Relaxed surfaces of BaTaO3 (P63/mmc)

Miller indices refer to the conventional cell with roughly a = 5.8 Å, c = 14.3 Å. A slab's termination, or an adsorbate's site, needn't be the most stable one. Unless it was free, the lattice is the bulk crystal's, which may come from another functional.

A (10-10) slab with Ba4O6 beyond the crystal's formula (Ba18O48Ta14), relaxed in r2SCAN:
80
Lattice="5.9071 0 0 0 14.0309 0 0 0 29.442" pbc="T T F"
Ba 0 7.734 8.052
O 2.954 8.185 8.139
O 2.954 12.861 8.139
Ba 0 13.313 8.052
O 1.527 1.208 9.019
O 4.38 1.208 9.019
O 1.527 5.808 9.019
O 4.38 5.808 9.019
Ba 2.954 10.523 9.529
Ta 2.954 0.075 9.559
Ba 2.954 3.508 9.555
Ta 2.954 6.94 9.559
O 0 10.523 9.6
O 1.485 8.174 10.497
O 4.422 8.174 10.497
O 1.485 12.872 10.497
O 4.422 12.872 10.497
Ba 0 1.293 11.311
Ba 0 5.723 11.311
Ta 0 9.257 11.284
Ta 0 11.79 11.284
O 2.954 1.049 11.415
O 2.954 5.967 11.415
O 1.553 3.508 12.1
O 4.354 3.508 12.1
O 1.404 10.523 12.158
O 4.503 10.523 12.158
Ta 2.954 2.224 13.024
Ta 2.954 4.791 13.024
O 0 8.136 13.042
Ba 2.954 8.379 12.987
Ba 2.954 12.668 12.987
O 0 12.91 13.042
O 1.449 1.164 13.915
O 4.458 1.164 13.915
O 1.449 5.851 13.915
O 4.458 5.851 13.915
O 2.954 3.508 14.647
Ta 0 0 14.721
Ba 0 3.508 14.742
Ta 0 7.015 14.721
Ba 0 10.523 14.7
O 2.954 10.523 14.795
O 1.449 8.18 15.527
O 4.458 8.18 15.527
O 1.449 12.867 15.527
O 4.458 12.867 15.527
O 0 1.121 16.4
O 0 5.895 16.4
Ta 2.954 9.24 16.418
Ta 2.954 11.807 16.418
Ba 2.954 1.363 16.455
Ba 2.954 5.652 16.455
O 1.404 3.508 17.284
O 4.503 3.508 17.284
O 1.553 10.523 17.342
O 4.354 10.523 17.342
O 2.954 8.064 18.027
O 2.954 12.982 18.027
Ba 0 8.308 18.131
Ba 0 12.738 18.131
Ta 0 2.241 18.158
Ta 0 4.774 18.158
O 1.485 1.159 18.945
O 4.422 1.159 18.945
O 1.485 5.857 18.945
O 4.422 5.857 18.945
O 0 3.508 19.842
Ba 2.954 3.508 19.913
Ta 2.954 7.091 19.883
Ba 2.954 10.523 19.887
Ta 2.954 13.956 19.883
O 1.527 8.223 20.423
O 4.38 8.223 20.423
O 1.527 12.823 20.423
O 4.38 12.823 20.423
O 2.954 1.17 21.303
O 2.954 5.845 21.303
Ba 0 0.718 21.39
Ba 0 6.297 21.39

A (10-10) slab with Ba2O6 beyond the crystal's formula (Ba18O54Ta16), relaxed in r2SCAN:
88
Lattice="5.9071 0 0 0 14.0309 0 0 0 31.1472" pbc="T T F"
Ba 0 10.523 8.144
O 2.954 10.523 8.122
O 1.511 8.126 8.895
O 4.396 8.126 8.895
O 1.511 12.92 8.895
O 4.396 12.92 8.895
Ta 2.954 9.08 9.512
Ta 2.954 11.967 9.512
Ba 2.954 1.28 9.596
Ba 2.954 5.736 9.596
O 0 1.22 9.728
O 0 5.795 9.728
O 1.619 10.523 10.408
O 4.288 10.523 10.408
O 1.42 3.508 10.68
O 4.487 3.508 10.68
Ba 0 8.36 11.174
Ba 0 12.687 11.174
Ta 0 2.123 11.301
Ta 0 4.892 11.301
O 2.954 8.14 11.361
O 2.954 12.907 11.361
O 1.484 1.112 12.214
O 4.423 1.112 12.214
O 1.484 5.904 12.214
O 4.423 5.904 12.214
O 0 3.508 12.932
Ba 2.954 10.523 12.884
Ba 2.954 3.508 13.002
Ta 2.954 7.034 13.062
O 0 10.523 13.065
Ta 2.954 14.013 13.062
O 1.505 8.165 13.866
O 4.402 8.165 13.866
O 1.505 12.881 13.866
O 4.402 12.881 13.866
O 2.954 1.117 14.712
Ba 0 1.411 14.729
Ba 0 5.604 14.729
O 2.954 5.899 14.712
Ta 0 9.244 14.692
Ta 0 11.802 14.692
O 1.401 10.523 15.547
O 4.506 10.523 15.547
O 1.553 3.508 15.6
O 4.354 3.508 15.6
O 0 8.132 16.435
Ba 2.954 8.427 16.418
Ba 2.954 12.62 16.418
O 0 12.914 16.435
Ta 2.954 2.229 16.455
Ta 2.954 4.787 16.455
O 1.448 1.15 17.281
O 4.459 1.15 17.281
O 1.448 5.866 17.281
O 4.459 5.866 17.281
Ta 0 0.018 18.085
O 2.954 3.508 18.082
Ta 0 6.997 18.085
Ba 0 10.523 18.145
O 2.954 10.523 18.215
Ba 0 3.508 18.263
O 1.469 8.127 18.933
O 4.438 8.127 18.933
O 1.469 12.919 18.933
O 4.438 12.919 18.933
O 0 1.124 19.786
O 0 5.891 19.786
Ta 2.954 9.139 19.846
Ta 2.954 11.908 19.846
Ba 2.954 1.344 19.973
Ba 2.954 5.671 19.973
O 1.533 10.523 20.467
O 4.374 10.523 20.467
O 1.334 3.508 20.739
O 4.573 3.508 20.739
O 2.954 8.236 21.419
O 2.954 12.81 21.419
Ta 0 2.064 21.635
Ta 0 4.951 21.635
Ba 0 8.295 21.551
Ba 0 12.751 21.551
O 1.442 1.111 22.253
O 4.465 1.111 22.253
O 1.442 5.905 22.253
O 4.465 5.905 22.253
O 0 3.508 23.025
Ba 2.954 3.508 23.003

A (10-10) slab with Ba2O8 beyond the crystal's formula (Ba26O80Ta24), relaxed in r2SCAN:
130
Lattice="11.8143 0 0 0 14.0309 0 0 0 27.7854" pbc="T T F"
Ba 2.952 5.308 7.909
O 0.078 0.785 8.158
O 5.829 0.793 8.154
O 0.416 6.11 8.237
O 5.493 6.11 8.229
O 7.119 3.489 8.908
O 10.603 3.488 8.908
O 1.361 3.497 8.952
O 4.548 3.5 8.952
Ta 0.056 2.029 9.449
Ta 5.851 2.03 9.451
Ta 5.94 4.884 9.577
Ta 11.783 4.881 9.58
Ba -0.001 8.21 9.713
Ba 5.906 8.208 9.69
Ba 5.921 12.789 9.655
Ba 11.802 12.786 9.67
O 2.928 8.208 9.836
O 8.893 8.364 9.91
O 2.938 12.695 9.92
O 8.874 12.716 9.902
O 7.341 1.115 10.526
O 10.385 1.117 10.529
O 10.365 5.943 10.488
O 7.363 5.953 10.475
O 1.459 1.107 10.583
O 4.443 1.106 10.581
O 1.509 5.839 10.635
O 4.394 5.85 10.624
Ba 8.862 3.479 11.007
O 0.027 3.57 11.201
O 5.881 3.578 11.2
Ba 2.954 3.449 11.268
Ta 2.948 7.025 11.331
Ta 8.867 7.082 11.288
O -0.001 10.514 11.345
O 5.908 10.529 11.306
Ta 2.949 13.971 11.298
Ta 8.865 14.005 11.267
Ba 2.94 10.505 11.454
Ba 8.874 10.542 11.465
O 1.477 8.128 12.227
O 4.42 8.148 12.184
O 7.384 8.129 12.198
O 10.345 8.11 12.244
O 1.478 12.917 12.241
O 4.421 12.915 12.223
O 7.393 12.937 12.207
O 10.336 12.937 12.225
O 2.949 1.173 13.026
O 8.864 1.214 12.976
Ba 5.915 1.417 12.973
Ba 11.807 1.413 12.971
Ba 0.006 5.606 13.011
Ba 5.901 5.612 13.003
O 8.849 5.806 12.961
Ta 5.907 9.243 13.023
Ta 5.911 11.83 13.039
O 2.965 5.861 13.073
Ta 0 9.238 13.088
Ta 11.81 11.816 13.077
O 1.453 10.525 13.798
O 4.476 10.528 13.797
O 7.341 10.527 13.801
O 10.358 10.524 13.804
O 1.52 3.504 13.984
O 4.384 3.503 13.988
O 7.407 3.506 13.987
O 10.317 3.507 13.981
Ta 2.949 2.201 14.746
Ta 8.865 2.215 14.708
Ta 8.861 4.793 14.697
O 5.896 8.17 14.713
Ta 2.954 4.788 14.763
O 0.011 8.225 14.824
Ba 2.96 8.419 14.782
Ba 8.855 8.425 14.774
Ba 2.946 12.614 14.813
Ba 8.868 12.618 14.814
O 11.811 12.817 14.809
O 5.912 12.858 14.76
O 7.383 1.114 15.544
O 10.33 5.921 15.541
O 1.468 1.094 15.578
O 4.44 1.116 15.562
O 10.339 1.094 15.56
O 1.477 5.901 15.587
O 4.44 5.883 15.601
O 7.384 5.903 15.559
Ba 5.921 3.526 16.331
Ba 11.801 3.489 16.321
O 8.861 3.517 16.44
Ta 11.81 0.026 16.518
Ta 5.912 0.06 16.488
O 2.953 3.502 16.479
Ta 11.808 6.949 16.497
Ta 5.913 7.006 16.454
Ba 5.907 10.582 16.517
O 2.98 10.453 16.586
O 8.834 10.461 16.585
Ba -0.001 10.552 16.778
O 4.466 8.181 17.162
O 7.352 8.192 17.151
O 4.418 12.925 17.204
O 7.401 12.923 17.202
O 1.497 8.078 17.31
O 10.31 8.088 17.297
O 1.52 12.916 17.259
O 10.29 12.914 17.257
O 5.922 1.336 17.865
O 11.801 1.315 17.884
O 11.781 5.667 17.875
O 5.932 5.823 17.949
Ba 2.94 1.242 18.131
Ba 8.873 1.245 18.115
Ba 2.954 5.823 18.095
Ba 8.862 5.821 18.072
Ta 2.921 9.147 18.208
Ta 8.892 9.15 18.205
Ta 3.01 12.001 18.334
Ta 8.805 12.002 18.336
O 4.313 10.531 18.833
O 7.5 10.534 18.834
O 1.742 10.542 18.877
O 10.072 10.543 18.877
O 8.445 7.921 19.548
O 3.368 7.921 19.557
O 3.032 13.238 19.631
O 8.783 13.246 19.628
Ba 5.909 8.723 19.876

A (10-10) slab with Ba4O8 beyond the crystal's formula (Ba28O80Ta24), relaxed in r2SCAN:
132
Lattice="11.8143 0 0 0 14.0309 0 0 0 27.7854" pbc="T T F"
Ba 2.953 1.277 8.081
Ba 2.953 5.738 8.081
O 0.357 0.857 8.233
O 5.56 0.859 8.219
O 0.357 6.158 8.233
O 5.56 6.157 8.219
O 1.394 3.508 8.924
O 4.52 3.508 8.914
O 7.123 3.508 8.923
O 10.602 3.508 8.922
Ta 5.916 2.086 9.566
Ta 11.808 2.089 9.574
Ta 5.916 4.929 9.566
Ta 11.808 4.927 9.574
Ba 6.055 8.311 9.572
Ba 11.726 8.309 9.615
Ba 6.055 12.735 9.572
Ba 11.726 12.738 9.615
O 2.898 8.06 9.755
O 2.898 12.986 9.755
O 8.881 8.33 9.91
O 8.881 12.716 9.91
O 7.356 1.096 10.503
O 10.374 1.102 10.516
O 7.356 5.92 10.503
O 10.374 5.914 10.516
O 4.397 1.203 10.631
O 4.397 5.813 10.631
O 1.501 1.219 10.658
O 1.501 5.796 10.658
Ba 8.863 3.508 11.051
O 0.028 3.508 11.186
O 5.87 3.508 11.181
Ta 2.949 7.033 11.347
Ta 8.869 7.06 11.304
Ba 2.939 10.523 11.301
O 5.927 10.523 11.276
O 11.81 10.523 11.336
Ta 2.949 14.013 11.347
Ta 8.869 13.987 11.304
Ba 2.954 3.508 11.372
Ba 8.882 10.523 11.459
O 4.406 8.172 12.138
O 4.406 12.874 12.138
O 1.493 8.149 12.201
O 7.389 8.128 12.198
O 10.346 8.114 12.24
O 1.493 12.897 12.201
O 7.389 12.919 12.198
O 10.346 12.932 12.24
O 8.842 1.2 12.986
Ba 0 1.394 13.025
Ba 5.907 1.403 13.017
Ba 0 5.622 13.025
Ba 5.907 5.612 13.017
O 8.842 5.815 12.986
Ta 5.898 9.235 12.986
Ta 5.898 11.812 12.986
O 2.981 1.135 13.098
O 2.981 5.881 13.098
Ta 0.01 9.24 13.062
Ta 0.01 11.806 13.062
O 1.465 10.523 13.791
O 4.467 10.523 13.77
O 7.321 10.523 13.806
O 10.375 10.523 13.82
O 1.539 3.508 13.98
O 4.394 3.508 14.015
O 7.395 3.508 13.995
O 10.3 3.508 13.965
Ta 8.851 2.224 14.724
Ta 8.851 4.791 14.724
O 5.879 8.15 14.687
O 5.879 12.896 14.687
Ta 2.962 2.219 14.799
Ta 2.962 4.796 14.799
O 0.018 8.216 14.799
Ba 2.954 8.419 14.768
Ba 8.86 8.409 14.76
Ba 2.954 12.628 14.768
Ba 8.86 12.637 14.76
O 0.018 12.831 14.799
O 10.329 1.099 15.546
O 10.329 5.917 15.546
O 1.472 1.112 15.587
O 7.367 1.134 15.584
O 4.455 1.157 15.647
O 1.472 5.903 15.587
O 4.455 5.859 15.647
O 7.367 5.882 15.584
Ba 11.793 3.508 16.326
Ta 5.912 0.018 16.438
O 8.865 3.508 16.45
Ta 5.912 6.998 16.438
Ba 5.906 10.523 16.413
Ta 11.806 0.044 16.482
O 2.934 3.508 16.509
Ba 5.921 3.508 16.485
Ta 11.806 6.971 16.482
O 2.991 10.523 16.604
O 8.833 10.523 16.599
Ba 11.812 10.523 16.734
O 7.36 8.235 17.128
O 7.36 12.812 17.128
O 4.464 8.218 17.154
O 4.464 12.828 17.154
O 1.505 8.111 17.282
O 10.301 8.117 17.269
O 1.505 12.935 17.282
O 10.301 12.929 17.269
O 11.794 1.315 17.875
O 11.794 5.701 17.875
O 5.963 1.045 18.03
O 5.963 5.971 18.03
Ba 2.806 1.296 18.213
Ba 8.949 1.293 18.17
Ba 2.806 5.72 18.213
Ba 8.949 5.722 18.17
Ta 2.945 9.102 18.22
Ta 8.867 9.104 18.211
Ta 2.945 11.945 18.22
Ta 8.867 11.942 18.211
O 1.738 10.523 18.863
O 4.34 10.523 18.872
O 7.467 10.523 18.862
O 10.073 10.523 18.863
O 3.301 7.874 19.566
O 8.504 7.873 19.552
O 3.301 13.172 19.566
O 8.504 13.173 19.552
Ba 5.907 8.293 19.704
Ba 5.907 12.754 19.704
